Relaxed crystal structures

In2IBr (Amm2), relaxed in r2SCAN+rVV10:
{"group": "Amm2", "cell": {"a": 4.62, "b": 4.716, "c": 12.369}, "sites": [["In", "2a", 0, 0, 0.398], ["I", "2a", 0, 0, 0.143], ["In", "2b", 0.5, 0, 0.6021], ["Br", "2b", 0.5, 0, 0.8452]]}

Tl2IBr (Amm2), relaxed in r2SCAN+rVV10:
{"group": "Amm2", "cell": {"a": 5.057, "b": 4.501, "c": 12.538}, "sites": [["Tl", "2a", 0, 0, 0.394], ["I", "2a", 0, 0, 0.1342], ["Tl", "2b", 0.5, 0, 0.6074], ["Br", "2b", 0.5, 0, 0.8592]]}

Si2IBr (P3m1), relaxed in r2SCAN+rVV10:
{"group": "P3m1", "cell": {"a": 3.963, "c": 8.499}, "sites": [["Si", "1b", "1/3", "2/3", 0.04], ["I", "1b", "1/3", "2/3", 0.3287], ["Si", "1c", "2/3", "1/3", 0.9577], ["Br", "1c", "2/3", "1/3", 0.6937]]}

Tl2IBr (Pmma), relaxed in r2SCAN+rVV10:
{"group": "Pmma", "cell": {"a": 5.123, "b": 4.454, "c": 12.486}, "sites": [["Tl", "2e", 0.25, 0, 0.4008], ["I", "2e", 0.25, 0, 0.1397], ["Tl", "2f", 0.25, 0.5, 0.8859], ["Br", "2f", 0.25, 0.5, 0.6322]]}

GeIBr (P3m1), relaxed in r2SCAN+rVV10:
{"group": "P3m1", "cell": {"a": 4.117, "c": 6.576}, "sites": [["Ge", "1a", 0, 0, 0], ["I", "1b", "1/3", "2/3", 0.2723], ["Br", "1c", "2/3", "1/3", 0.7639]]}

Tl3IBr2 (Cmcm), relaxed in r2SCAN+rVV10:
{"group": "Cmcm", "cell": {"a": 4.415, "b": 37.186, "c": 5.067}, "sites": [["Tl", "4c", 0, 0.1352, 0.25], ["Tl", "4c", 0, 0.4619, 0.25], ["Tl", "4c", 0, 0.796, 0.25], ["I", "4c", 0, 0.0476, 0.25], ["Br", "4c", 0, 0.3761, 0.25], ["Br", "4c", 0, 0.7127, 0.25]]}

Tl2IBr (Cmcm), relaxed in r2SCAN+rVV10:
{"group": "Cmcm", "cell": {"a": 4.611, "b": 26.178, "c": 4.922}, "sites": [["Tl", "4c", 0, 0.1934, 0.25], ["Tl", "4c", 0, 0.4462, 0.25], ["I", "4c", 0, 0.0675, 0.25], ["Br", "4c", 0, 0.3237, 0.25]]}

Tl3I2Br (Cmmm), relaxed in r2SCAN+rVV10:
{"group": "Cmmm", "cell": {"a": 5.266, "b": 19.673, "c": 4.449}, "sites": [["Br", "2a", 0, 0, 0], ["Tl", "2c", 0.5, 0, 0.5], ["Tl", "4i", 0, 0.1684, 0], ["I", "4j", 0, 0.3291, 0.5]]}

Tl2IBr (Pmma), relaxed in rev-vdW-DF2:
{"group": "Pmma", "cell": {"a": 5.192, "b": 4.467, "c": 12.605}, "sites": [["Tl", "2e", 0.25, 0, 0.3971], ["I", "2e", 0.25, 0, 0.1354], ["Tl", "2f", 0.25, 0.5, 0.8817], ["Br", "2f", 0.25, 0.5, 0.6288]]}
